Relaxed structures from a DFT study of these cases:
- MoO2Cl2 adsorbed on a full inhibitor layer of benzenethiol (bound by PhSH → C6H5S* + ½ H2; 2.8 per nm²) on bare TiN(100)
- the reaction MoO2Cl2 → MoO2Cl* + Cl* at a full inhibitor layer of benzenethiol (bound by PhSH → C6H5S* + ½ H2; 2.8 per nm²) on bare TiN(100)
- MoO2Cl2 adsorbed on a full inhibitor layer of benzenethiol (bound by PhSH → C6H5S* + ½ H2; 2.8 per nm²), less one molecule per cell, on bare TiN(100)

They can include metastable forms and reference structures, such as a clean host or a free molecule. Learned potentials proposed many of the starting structures, and made any amorphous part.

A slab (C30Cl2H25MoN80O2S5Ti80), relaxed in r2SCAN+rVV10 with the first 80 atoms held:
225
Lattice="13.3585 0 0 0 13.3585 0 0 0 27.5" pbc="T T F"
N 0 0 6
N 6.679 0 6
Ti 4.676 0.668 6
Ti 11.355 0.668 6
N 2.672 1.336 6
N 9.351 1.336 6
Ti 0.668 2.004 6
Ti 7.347 2.004 6
N 5.343 2.672 6
N 12.023 2.672 6
Ti 3.34 3.34 6
Ti 10.019 3.34 6
N 1.336 4.008 6
N 8.015 4.008 6
Ti 6.011 4.676 6
Ti 12.691 4.676 6
N 4.008 5.343 6
N 10.687 5.343 6
Ti 2.004 6.011 6
Ti 8.683 6.011 6
N 0 6.679 6
N 6.679 6.679 6
Ti 4.676 7.347 6
Ti 11.355 7.347 6
N 2.672 8.015 6
N 9.351 8.015 6
Ti 0.668 8.683 6
Ti 7.347 8.683 6
N 5.343 9.351 6
N 12.023 9.351 6
Ti 3.34 10.019 6
Ti 10.019 10.019 6
N 1.336 10.687 6
N 8.015 10.687 6
Ti 6.011 11.355 6
Ti 12.691 11.355 6
N 4.008 12.023 6
N 10.687 12.023 6
Ti 2.004 12.691 6
Ti 8.683 12.691 6
Ti 0 0 8.112
Ti 6.679 0 8.112
N 4.676 0.668 8.112
N 11.355 0.668 8.112
Ti 2.672 1.336 8.112
Ti 9.351 1.336 8.112
N 0.668 2.004 8.112
N 7.347 2.004 8.112
Ti 5.343 2.672 8.112
Ti 12.023 2.672 8.112
N 3.34 3.34 8.112
N 10.019 3.34 8.112
Ti 1.336 4.008 8.112
Ti 8.015 4.008 8.112
N 6.011 4.676 8.112
N 12.691 4.676 8.112
Ti 4.008 5.343 8.112
Ti 10.687 5.343 8.112
N 2.004 6.011 8.112
N 8.683 6.011 8.112
Ti 0 6.679 8.112
Ti 6.679 6.679 8.112
N 4.676 7.347 8.112
N 11.355 7.347 8.112
Ti 2.672 8.015 8.112
Ti 9.351 8.015 8.112
N 0.668 8.683 8.112
N 7.347 8.683 8.112
Ti 5.343 9.351 8.112
Ti 12.023 9.351 8.112
N 3.34 10.019 8.112
N 10.019 10.019 8.112
Ti 1.336 10.687 8.112
Ti 8.015 10.687 8.112
N 6.011 11.355 8.112
N 12.691 11.355 8.112
Ti 4.008 12.023 8.112
Ti 10.687 12.023 8.112
N 2.004 12.691 8.112
N 8.683 12.691 8.112
Ti 4.672 0.656 10.231
Ti 11.347 0.652 10.238
Ti 0.649 2.007 10.237
Ti 7.346 1.988 10.232
N 5.347 2.668 10.242
Ti 10.051 3.346 10.238
Ti 3.358 3.371 10.21
N 1.333 4.007 10.226
N 8.017 4 10.248
Ti 6.001 4.683 10.211
Ti 12.681 4.707 10.227
N 3.998 5.348 10.246
N 10.682 5.345 10.243
Ti 1.972 6.019 10.232
Ti 8.692 6.004 10.227
N 6.679 6.68 10.238
Ti 4.658 7.317 10.229
Ti 11.386 7.324 10.239
Ti 7.342 8.686 10.214
N 5.335 9.343 10.241
Ti 3.335 10.034 10.239
Ti 10.036 10.042 10.246
N 8.02 10.681 10.241
Ti 6.015 11.363 10.206
Ti 12.702 11.352 10.234
Ti 2.003 12.67 10.23
Ti 8.682 12.678 10.238
N 0.002 0.001 10.257
N 2.669 1.34 10.254
N 9.354 1.335 10.251
N 12.026 2.675 10.274
N 0.001 6.689 10.251
N 2.667 8.019 10.252
N 9.361 8.018 10.252
Ti 0.659 8.681 10.259
N 12.023 9.346 10.254
N 1.338 10.678 10.266
N 4.008 12.024 10.276
N 10.69 12.023 10.263
N 6.68 13.356 10.263
Ti 9.347 1.332 12.25
Ti 5.343 2.673 12.244
Ti 1.364 4.004 12.219
Ti 8.007 3.994 12.248
N 12.698 4.681 12.24
Ti 6.68 6.675 12.236
Ti 9.336 8.021 12.247
N 6.026 11.302 12.184
N 4.661 0.708 12.327
N 11.359 0.698 12.338
Ti 2.662 1.349 12.28
N 0.678 2.008 12.348
N 10.015 3.337 12.35
N 3.35 3.354 12.27
N 6.03 4.666 12.314
Ti 10.633 5.349 12.334
N 1.982 6.013 12.31
N 8.65 6.015 12.336
N 11.343 7.357 12.344
Ti 2.65 8.003 12.251
N 7.343 8.673 12.305
Ti 5.351 9.332 12.274
Ti 12.023 9.349 12.279
N 3.356 10.003 12.333
Ti 8.026 10.663 12.282
N 12.702 11.345 12.283
N 2.014 12.721 12.312
N 8.672 12.688 12.344
Ti 13.348 13.356 12.27
N 7.345 1.995 12.389
Ti 12.054 2.69 12.394
Ti 4.02 5.354 12.431
N 4.666 7.346 12.362
N 0.665 8.67 12.4
N 10.024 10.018 12.383
Ti 4.045 12.051 12.363
Ti 6.666 13.348 12.364
Ti 1.387 10.714 12.453
Ti 10.693 12.028 12.454
Ti 13.333 6.625 12.715
O 13.128 6.19 14.434
O 12.39 3.192 14.512
H 1.68 3.6 14.534
H 12.507 10.02 14.476
S 5.688 12.534 14.633
H 9.653 2.81 14.664
S 4.018 5.33 14.825
H 2.452 8.558 14.808
S 1.629 11.392 14.756
S 11.017 12.511 14.81
C 2.503 3.003 14.923
S 10.318 5.638 14.904
C 7.704 10.647 14.942
C 6.326 10.923 14.864
H 8.42 11.466 14.927
C 5.414 9.851 14.98
H 4.351 10.07 14.995
H 1.305 1.227 15.089
C 3.718 3.638 15.211
C 5.871 8.556 15.222
C 8.145 9.336 15.178
C 2.279 1.675 15.265
C 7.236 8.294 15.318
H 9.21 9.149 15.281
C 11.839 9.906 15.332
C 9.029 3.231 15.442
H 5.153 7.754 15.366
Mo 12.421 4.643 15.461
H 7.582 7.285 15.509
C 9.108 4.6 15.708
C 11.094 11.018 15.747
H 12.511 7.925 15.77
C 2.148 8.87 15.807
C 4.7 2.905 15.872
C 3.265 0.965 15.953
C 1.677 10.168 16.013
H 8.263 1.332 16.072
H 5.638 3.388 16.107
C 11.895 8.752 16.101
H 3.085 13.295 16.235
C 4.463 1.589 16.26
C 8.287 2.398 16.271
H 2.616 6.975 16.669
H 5.233 1.046 16.793
Cl 0.986 4.89 16.757
C 8.414 5.13 16.796
C 2.249 7.974 16.859
H 8.521 6.18 17.041
C 10.435 10.949 16.979
C 11.201 8.681 17.304
C 1.289 10.546 17.305
H 9.877 11.811 17.327
C 7.634 2.925 17.378
Cl 11.48 4.131 17.534
H 0.912 11.549 17.47
C 7.684 4.292 17.627
C 10.486 9.79 17.744
H 11.246 7.778 17.902
H 7.089 2.273 18.049
C 1.855 8.355 18.137
C 1.373 9.642 18.353
H 7.177 4.706 18.49
H 9.961 9.757 18.692
H 1.916 7.647 18.954
H 1.057 9.946 19.343

A slab (C30Cl2H25MoN80O2S5Ti80), relaxed in r2SCAN+rVV10 with the first 80 atoms held:
225
Lattice="13.3585 0 0 0 13.3585 0 0 0 27.5" pbc="T T F"
N 0 0 6
N 6.679 0 6
Ti 4.676 0.668 6
Ti 11.355 0.668 6
N 2.672 1.336 6
N 9.351 1.336 6
Ti 0.668 2.004 6
Ti 7.347 2.004 6
N 5.343 2.672 6
N 12.023 2.672 6
Ti 3.34 3.34 6
Ti 10.019 3.34 6
N 1.336 4.008 6
N 8.015 4.008 6
Ti 6.011 4.676 6
Ti 12.691 4.676 6
N 4.008 5.343 6
N 10.687 5.343 6
Ti 2.004 6.011 6
Ti 8.683 6.011 6
N 0 6.679 6
N 6.679 6.679 6
Ti 4.676 7.347 6
Ti 11.355 7.347 6
N 2.672 8.015 6
N 9.351 8.015 6
Ti 0.668 8.683 6
Ti 7.347 8.683 6
N 5.343 9.351 6
N 12.023 9.351 6
Ti 3.34 10.019 6
Ti 10.019 10.019 6
N 1.336 10.687 6
N 8.015 10.687 6
Ti 6.011 11.355 6
Ti 12.691 11.355 6
N 4.008 12.023 6
N 10.687 12.023 6
Ti 2.004 12.691 6
Ti 8.683 12.691 6
Ti 0 0 8.112
Ti 6.679 0 8.112
N 4.676 0.668 8.112
N 11.355 0.668 8.112
Ti 2.672 1.336 8.112
Ti 9.351 1.336 8.112
N 0.668 2.004 8.112
N 7.347 2.004 8.112
Ti 5.343 2.672 8.112
Ti 12.023 2.672 8.112
N 3.34 3.34 8.112
N 10.019 3.34 8.112
Ti 1.336 4.008 8.112
Ti 8.015 4.008 8.112
N 6.011 4.676 8.112
N 12.691 4.676 8.112
Ti 4.008 5.343 8.112
Ti 10.687 5.343 8.112
N 2.004 6.011 8.112
N 8.683 6.011 8.112
Ti 0 6.679 8.112
Ti 6.679 6.679 8.112
N 4.676 7.347 8.112
N 11.355 7.347 8.112
Ti 2.672 8.015 8.112
Ti 9.351 8.015 8.112
N 0.668 8.683 8.112
N 7.347 8.683 8.112
Ti 5.343 9.351 8.112
Ti 12.023 9.351 8.112
N 3.34 10.019 8.112
N 10.019 10.019 8.112
Ti 1.336 10.687 8.112
Ti 8.015 10.687 8.112
N 6.011 11.355 8.112
N 12.691 11.355 8.112
Ti 4.008 12.023 8.112
Ti 10.687 12.023 8.112
N 2.004 12.691 8.112
N 8.683 12.691 8.112
Ti 4.694 0.672 10.24
Ti 11.353 0.66 10.212
N 9.343 1.341 10.244
Ti 0.637 2.025 10.237
Ti 7.317 1.98 10.226
Ti 3.344 3.344 10.217
Ti 10.052 3.362 10.225
N 8.018 3.999 10.246
Ti 6.003 4.657 10.199
Ti 1.983 5.994 10.24
Ti 8.695 6.011 10.212
N 6.681 6.68 10.234
Ti 4.666 7.336 10.239
Ti 11.371 7.315 10.231
N 9.361 8.022 10.24
Ti 0.682 8.691 10.23
Ti 7.347 8.702 10.208
N 12.026 9.345 10.247
N 5.345 9.353 10.244
Ti 3.343 10.017 10.221
Ti 10.029 10.043 10.24
N 8.017 10.69 10.242
Ti 6.016 11.376 10.234
Ti 12.704 11.352 10.216
Ti 1.981 12.672 10.226
Ti 8.669 12.68 10.229
N 13.353 0.002 10.269
N 2.662 1.331 10.253
N 5.337 2.667 10.261
N 12.018 2.676 10.266
N 1.332 4.004 10.262
Ti 12.686 4.683 10.263
N 4.004 5.34 10.266
N 10.687 5.347 10.255
N 0.006 6.682 10.27
N 2.676 8.006 10.252
N 1.344 10.679 10.251
N 4 12.027 10.261
N 10.689 12.027 10.257
N 6.677 13.356 10.266
Ti 2.659 1.334 12.242
Ti 9.32 1.334 12.231
Ti 8.003 4.01 12.238
N 6.051 4.703 12.236
Ti 6.678 6.698 12.221
Ti 9.339 8.021 12.233
N 11.326 0.708 12.273
N 0.659 1.979 12.343
N 3.315 3.315 12.26
N 9.987 3.339 12.325
N 12.685 4.682 12.331
Ti 4.04 5.309 12.32
N 2.03 6.012 12.341
N 8.642 6.023 12.301
N 11.343 7.369 12.335
Ti 2.712 8.003 12.276
N 7.357 8.688 12.308
Ti 5.37 9.345 12.277
Ti 12.023 9.371 12.262
N 3.378 9.98 12.28
Ti 8.039 10.683 12.286
N 5.996 11.35 12.271
N 12.726 11.311 12.265
Ti 3.977 12.009 12.294
N 1.984 12.72 12.309
N 8.703 12.688 12.329
Ti 13.329 13.33 12.329
N 4.657 0.672 12.373
N 7.344 1.998 12.369
Ti 11.997 2.613 12.446
Ti 5.348 2.676 12.395
Ti 1.353 4.003 12.398
Ti 10.66 5.349 12.416
N 4.691 7.335 12.389
N 0.676 8.689 12.351
N 10.027 10.026 12.364
Ti 1.363 10.693 12.391
Ti 10.697 12.038 12.38
Ti 0.021 6.754 12.453
Ti 6.658 13.339 12.455
O 12.043 3.016 14.313
O 13.262 6.415 14.306
H 1.564 8.351 14.397
H 11.108 9.789 14.416
S 5.246 3.837 14.6
S 11.606 12.693 14.619
Mo 12.603 4.72 14.682
S 2.137 11.238 14.689
H 4.156 1.105 14.825
Cl 1.555 3.898 14.793
H 9.831 2.814 14.866
S 10.381 5.717 14.853
H 4.817 10.736 14.923
C 6.931 11.142 14.945
S 6.683 12.885 14.877
C 5.802 10.285 14.968
C 8.198 10.558 15.085
H 9.075 11.197 15.134
H 5.049 8.298 15.236
C 2.225 8.503 15.245
C 5.937 8.916 15.16
C 7.207 8.352 15.327
C 8.323 9.171 15.288
C 11.775 9.979 15.258
H 7.309 7.286 15.506
H 9.311 8.751 15.462
C 9.174 3.299 15.576
C 2.547 9.812 15.633
C 12.081 11.305 15.593
C 3.855 1.691 15.689
H 2.253 6.416 15.738
C 4.314 3.003 15.838
C 9.282 4.675 15.783
H 11.929 7.904 15.796
C 2.551 7.412 16.047
C 12.173 8.922 16.073
H 8.211 1.485 16.179
C 8.288 2.554 16.344
H 2.669 0.112 16.508
C 3.038 1.121 16.658
C 8.523 5.289 16.782
C 12.789 11.544 16.777
C 3.203 9.995 16.859
C 3.985 3.711 17
Cl 12.656 4.762 17.008
H 8.656 6.346 16.982
H 13.032 12.565 17.046
H 4.352 4.724 17.116
C 12.876 9.174 17.243
H 3.46 11 17.177
C 7.508 3.17 17.315
C 3.206 7.612 17.256
C 7.634 4.536 17.536
C 13.173 10.489 17.591
C 3.523 8.908 17.658
C 2.683 1.844 17.79
H 6.808 2.585 17.898
H 3.443 6.769 17.894
H 13.191 8.35 17.871
C 3.172 3.136 17.964
H 7.046 5.021 18.307
H 2.028 1.408 18.534
H 0.361 10.695 18.504
H 4.027 9.073 18.603
H 2.9 3.705 18.845

A slab (C30Cl2H25MoN80O2S5Ti80, net moment 1 μB), relaxed in r2SCAN+rVV10 with the first 80 atoms held:
225
Lattice="13.3585 0 0 0 13.3585 0 0 0 27.5" pbc="T T F"
N 0 0 6
N 6.679 0 6
Ti 4.676 0.668 6
Ti 11.355 0.668 6
N 2.672 1.336 6
N 9.351 1.336 6
Ti 0.668 2.004 6
Ti 7.347 2.004 6
N 5.343 2.672 6
N 12.023 2.672 6
Ti 3.34 3.34 6
Ti 10.019 3.34 6
N 1.336 4.008 6
N 8.015 4.008 6
Ti 6.011 4.676 6
Ti 12.691 4.676 6
N 4.008 5.343 6
N 10.687 5.343 6
Ti 2.004 6.011 6
Ti 8.683 6.011 6
N 0 6.679 6
N 6.679 6.679 6
Ti 4.676 7.347 6
Ti 11.355 7.347 6
N 2.672 8.015 6
N 9.351 8.015 6
Ti 0.668 8.683 6
Ti 7.347 8.683 6
N 5.343 9.351 6
N 12.023 9.351 6
Ti 3.34 10.019 6
Ti 10.019 10.019 6
N 1.336 10.687 6
N 8.015 10.687 6
Ti 6.011 11.355 6
Ti 12.691 11.355 6
N 4.008 12.023 6
N 10.687 12.023 6
Ti 2.004 12.691 6
Ti 8.683 12.691 6
Ti 0 0 8.112
Ti 6.679 0 8.112
N 4.676 0.668 8.112
N 11.355 0.668 8.112
Ti 2.672 1.336 8.112
Ti 9.351 1.336 8.112
N 0.668 2.004 8.112
N 7.347 2.004 8.112
Ti 5.343 2.672 8.112
Ti 12.023 2.672 8.112
N 3.34 3.34 8.112
N 10.019 3.34 8.112
Ti 1.336 4.008 8.112
Ti 8.015 4.008 8.112
N 6.011 4.676 8.112
N 12.691 4.676 8.112
Ti 4.008 5.343 8.112
Ti 10.687 5.343 8.112
N 2.004 6.011 8.112
N 8.683 6.011 8.112
Ti 0 6.679 8.112
Ti 6.679 6.679 8.112
N 4.676 7.347 8.112
N 11.355 7.347 8.112
Ti 2.672 8.015 8.112
Ti 9.351 8.015 8.112
N 0.668 8.683 8.112
N 7.347 8.683 8.112
Ti 5.343 9.351 8.112
Ti 12.023 9.351 8.112
N 3.34 10.019 8.112
N 10.019 10.019 8.112
Ti 1.336 10.687 8.112
Ti 8.015 10.687 8.112
N 6.011 11.355 8.112
N 12.691 11.355 8.112
Ti 4.008 12.023 8.112
Ti 10.687 12.023 8.112
N 2.004 12.691 8.112
N 8.683 12.691 8.112
Ti 4.672 0.656 10.231
Ti 11.347 0.651 10.238
Ti 0.651 2.006 10.239
Ti 7.346 1.988 10.232
N 5.346 2.668 10.242
Ti 10.048 3.346 10.239
Ti 3.357 3.371 10.211
N 1.333 4.007 10.226
N 8.016 4 10.247
Ti 6.001 4.683 10.211
Ti 12.681 4.707 10.224
N 3.998 5.348 10.247
N 10.682 5.345 10.237
Ti 1.975 6.019 10.23
Ti 8.691 6.006 10.227
N 6.679 6.68 10.238
Ti 4.658 7.318 10.229
Ti 11.383 7.327 10.236
Ti 7.343 8.687 10.214
N 5.335 9.343 10.241
Ti 3.335 10.034 10.239
Ti 10.036 10.043 10.247
N 8.02 10.682 10.24
Ti 6.015 11.364 10.206
Ti 12.702 11.352 10.234
Ti 2.003 12.67 10.231
Ti 8.681 12.678 10.238
N 0.002 0.001 10.256
N 2.669 1.34 10.253
N 9.354 1.335 10.25
N 12.026 2.675 10.273
N 0 6.689 10.26
N 2.667 8.019 10.251
N 9.361 8.019 10.25
Ti 0.66 8.682 10.26
N 12.024 9.348 10.254
N 1.338 10.679 10.265
N 4.008 12.024 10.276
N 10.69 12.023 10.262
N 6.68 13.356 10.263
Ti 9.347 1.332 12.248
Ti 5.343 2.672 12.243
Ti 1.364 4.005 12.218
Ti 8.008 3.994 12.247
N 12.693 4.682 12.247
Ti 6.682 6.675 12.236
Ti 9.336 8.023 12.245
N 6.025 11.303 12.186
N 4.661 0.707 12.328
N 11.359 0.699 12.338
Ti 2.66 1.35 12.278
N 3.349 3.353 12.273
N 6.028 4.666 12.315
Ti 10.633 5.353 12.316
N 1.977 6.015 12.309
N 8.651 6.015 12.34
N 11.349 7.356 12.341
Ti 2.647 8.004 12.251
N 7.344 8.674 12.305
Ti 5.351 9.332 12.274
Ti 12.026 9.349 12.278
N 3.357 10.003 12.334
Ti 8.027 10.664 12.282
N 12.702 11.345 12.285
N 2.014 12.721 12.313
N 8.672 12.688 12.344
Ti 13.347 13.357 12.269
N 0.676 2.009 12.354
N 7.346 1.996 12.39
Ti 12.055 2.691 12.364
N 10.015 3.339 12.352
Ti 4.023 5.353 12.426
N 4.666 7.346 12.362
N 0.665 8.668 12.402
N 10.024 10.018 12.384
Ti 1.388 10.715 12.45
Ti 10.693 12.029 12.45
Ti 4.046 12.051 12.361
Ti 6.666 13.348 12.364
Ti 13.328 6.621 12.686
H 1.69 3.593 14.536
O 13.149 6.189 14.451
H 12.506 10.041 14.481
O 12.446 3.267 14.581
S 5.703 12.541 14.639
H 9.708 2.852 14.663
S 4.024 5.329 14.825
H 2.52 8.579 14.812
S 1.63 11.391 14.759
S 11.009 12.522 14.811
C 2.511 3.001 14.933
S 10.341 5.694 14.902
C 7.714 10.648 14.944
C 6.337 10.929 14.867
H 8.432 11.466 14.929
C 5.422 9.86 14.981
H 4.36 10.083 14.996
H 1.316 1.222 15.099
C 3.726 3.638 15.217
C 5.874 8.562 15.222
C 8.151 9.336 15.18
C 2.288 1.673 15.278
C 7.239 8.296 15.317
H 9.215 9.145 15.282
C 11.843 9.925 15.339
C 9.082 3.269 15.441
H 5.154 7.762 15.363
Mo 12.471 4.712 15.52
H 7.581 7.286 15.504
C 9.153 4.638 15.709
H 12.536 7.955 15.783
C 2.188 8.875 15.806
C 11.091 11.034 15.753
C 4.708 2.905 15.878
C 3.275 0.964 15.963
C 1.682 10.161 16.012
H 8.31 1.368 16.059
H 5.647 3.389 16.109
C 11.91 8.775 16.112
H 3.099 13.293 16.243
C 4.474 1.59 16.268
C 8.332 2.434 16.26
H 2.695 6.99 16.665
H 5.246 1.047 16.798
Cl 1.041 4.906 16.795
C 8.446 5.166 16.79
C 2.295 7.976 16.855
H 8.552 6.215 17.039
C 10.434 10.963 16.986
C 11.218 8.702 17.317
C 1.267 10.521 17.3
H 9.869 11.821 17.331
C 7.66 2.96 17.357
H 0.861 11.513 17.464
C 7.704 4.327 17.608
Cl 11.494 4.287 17.592
C 10.494 9.806 17.753
H 11.273 7.802 17.918
H 7.101 2.308 18.016
C 1.872 8.339 18.129
C 1.355 9.613 18.344
H 7.181 4.74 18.462
H 9.969 9.771 18.701
H 1.937 7.627 18.942
H 1.015 9.903 19.331

A slab (C30Cl2H25MoN80O2S5Ti80), relaxed in r2SCAN+rVV10 with the first 80 atoms held:
225
Lattice="13.3585 0 0 0 13.3585 0 0 0 27.5" pbc="T T F"
N 0 0 6
N 6.679 0 6
Ti 4.676 0.668 6
Ti 11.355 0.668 6
N 2.672 1.336 6
N 9.351 1.336 6
Ti 0.668 2.004 6
Ti 7.347 2.004 6
N 5.343 2.672 6
N 12.023 2.672 6
Ti 3.34 3.34 6
Ti 10.019 3.34 6
N 1.336 4.008 6
N 8.015 4.008 6
Ti 6.011 4.676 6
Ti 12.691 4.676 6
N 4.008 5.343 6
N 10.687 5.343 6
Ti 2.004 6.011 6
Ti 8.683 6.011 6
N 0 6.679 6
N 6.679 6.679 6
Ti 4.676 7.347 6
Ti 11.355 7.347 6
N 2.672 8.015 6
N 9.351 8.015 6
Ti 0.668 8.683 6
Ti 7.347 8.683 6
N 5.343 9.351 6
N 12.023 9.351 6
Ti 3.34 10.019 6
Ti 10.019 10.019 6
N 1.336 10.687 6
N 8.015 10.687 6
Ti 6.011 11.355 6
Ti 12.691 11.355 6
N 4.008 12.023 6
N 10.687 12.023 6
Ti 2.004 12.691 6
Ti 8.683 12.691 6
Ti 0 0 8.112
Ti 6.679 0 8.112
N 4.676 0.668 8.112
N 11.355 0.668 8.112
Ti 2.672 1.336 8.112
Ti 9.351 1.336 8.112
N 0.668 2.004 8.112
N 7.347 2.004 8.112
Ti 5.343 2.672 8.112
Ti 12.023 2.672 8.112
N 3.34 3.34 8.112
N 10.019 3.34 8.112
Ti 1.336 4.008 8.112
Ti 8.015 4.008 8.112
N 6.011 4.676 8.112
N 12.691 4.676 8.112
Ti 4.008 5.343 8.112
Ti 10.687 5.343 8.112
N 2.004 6.011 8.112
N 8.683 6.011 8.112
Ti 0 6.679 8.112
Ti 6.679 6.679 8.112
N 4.676 7.347 8.112
N 11.355 7.347 8.112
Ti 2.672 8.015 8.112
Ti 9.351 8.015 8.112
N 0.668 8.683 8.112
N 7.347 8.683 8.112
Ti 5.343 9.351 8.112
Ti 12.023 9.351 8.112
N 3.34 10.019 8.112
N 10.019 10.019 8.112
Ti 1.336 10.687 8.112
Ti 8.015 10.687 8.112
N 6.011 11.355 8.112
N 12.691 11.355 8.112
Ti 4.008 12.023 8.112
Ti 10.687 12.023 8.112
N 2.004 12.691 8.112
N 8.683 12.691 8.112
Ti 4.669 0.625 10.222
Ti 11.35 0.662 10.22
N 2.664 1.345 10.248
N 9.345 1.332 10.241
Ti 0.637 2.015 10.229
Ti 7.336 1.977 10.218
N 5.329 2.662 10.247
Ti 10.033 3.346 10.225
Ti 3.319 3.376 10.228
N 8.013 3.998 10.24
Ti 6.015 4.682 10.193
Ti 1.992 6.002 10.214
Ti 8.674 6.027 10.227
N 0.004 6.693 10.247
Ti 4.673 7.329 10.209
Ti 11.351 7.338 10.225
N 2.677 8.024 10.247
Ti 0.667 8.678 10.23
Ti 7.379 8.665 10.225
N 5.353 9.346 10.239
N 12.027 9.352 10.249
Ti 10.026 10.011 10.246
Ti 3.346 10.065 10.214
N 1.34 10.687 10.25
Ti 5.997 11.371 10.212
Ti 12.702 11.362 10.22
Ti 2.002 12.685 10.226
Ti 8.674 12.678 10.246
N 13.353 0.005 10.275
N 12.02 2.685 10.275
N 1.34 4.003 10.254
N 4.009 5.349 10.261
N 10.694 5.34 10.27
N 6.677 6.679 10.254
N 9.359 8.013 10.276
N 8.016 10.678 10.256
N 4.001 12.024 10.285
N 10.685 12.017 10.264
N 6.673 13.351 10.251
Ti 12.731 4.696 10.368
Ti 2.653 1.342 12.23
Ti 9.318 1.327 12.237
Ti 5.337 2.673 12.243
N 6.027 4.616 12.208
Ti 2.673 8.04 12.243
Ti 5.367 9.348 12.226
N 6.018 11.291 12.23
N 4.627 0.691 12.306
N 11.318 0.714 12.273
N 0.653 1.989 12.348
Ti 12.005 2.65 12.347
N 3.375 3.339 12.349
N 9.976 3.335 12.301
Ti 7.993 3.972 12.254
Ti 4.052 5.374 12.345
Ti 10.62 5.357 12.297
N 2.054 6.045 12.3
N 8.653 5.975 12.32
Ti 6.664 6.66 12.341
N 11.369 7.349 12.276
N 4.657 7.403 12.257
N 0.684 8.715 12.336
Ti 12.035 9.367 12.264
N 3.387 9.995 12.284
Ti 8.037 10.682 12.275
N 12.725 11.312 12.27
N 1.989 12.745 12.274
Ti 6.642 13.355 12.344
N 7.325 1.984 12.373
N 12.694 4.692 12.427
N 7.349 8.666 12.359
N 10.022 10.021 12.384
Ti 1.363 10.722 12.356
Ti 10.692 12.036 12.375
N 8.673 12.685 12.388
Ti 13.298 13.333 12.356
Ti 1.372 4.008 12.477
Ti 13.346 6.7 12.5
Ti 9.337 8.003 12.458
Ti 4.013 12.006 12.617
O 1.465 3.974 14.4
O 13.336 6.735 14.388
Mo 13.231 4.88 14.534
S 5.356 6.08 14.515
H 1.659 8.589 14.483
H 11.149 9.867 14.597
S 2.281 11.456 14.566
S 5.604 12.746 14.558
S 11.735 12.761 14.575
Cl 9.553 7.528 14.746
S 11.264 3.633 14.926
H 8.053 5.009 14.906
H 5.27 9.845 14.963
C 5.952 4.545 15.117
C 7.322 4.245 15.173
C 6.666 11.479 15.176
C 2.359 8.781 15.294
C 6.252 10.148 15.323
C 11.882 10.096 15.369
C 5.016 3.591 15.546
H 3.956 3.819 15.49
H 8.281 12.865 15.513
C 2.739 10.096 15.589
C 12.268 11.424 15.593
C 7.737 3.021 15.699
C 7.924 11.854 15.67
H 8.793 2.799 15.767
H 2.371 6.733 15.921
H 12.003 8.063 16.032
C 7.027 9.249 16.043
C 5.45 2.386 16.081
C 2.705 7.738 16.144
C 6.81 2.103 16.169
H 6.685 8.227 16.157
C 12.301 9.084 16.228
H 4.722 1.664 16.43
C 8.689 10.951 16.397
H 11.782 1.276 16.51
H 7.141 1.169 16.604
C 8.227 9.659 16.612
C 11.029 3.278 16.661
C 13.063 11.717 16.707
C 3.444 10.351 16.769
H 9.649 11.263 16.791
Cl 0.262 5.144 16.854
H 0.014 12.74 16.885
H 3.728 11.369 17.008
H 10.203 5.222 17.06
C 11.336 2.018 17.16
H 8.823 8.959 17.183
C 3.428 7.996 17.302
C 13.091 9.385 17.33
C 10.436 4.245 17.469
C 3.783 9.305 17.616
C 0.101 10.705 17.57
H 3.693 7.182 17.965
H 0.062 8.59 17.988
H 0.718 10.948 18.428
C 11.048 1.725 18.488
H 4.339 9.514 18.523
C 10.157 3.942 18.793
H 11.287 0.743 18.88
C 10.458 2.683 19.305
H 9.701 4.692 19.427
H 10.233 2.451 20.338
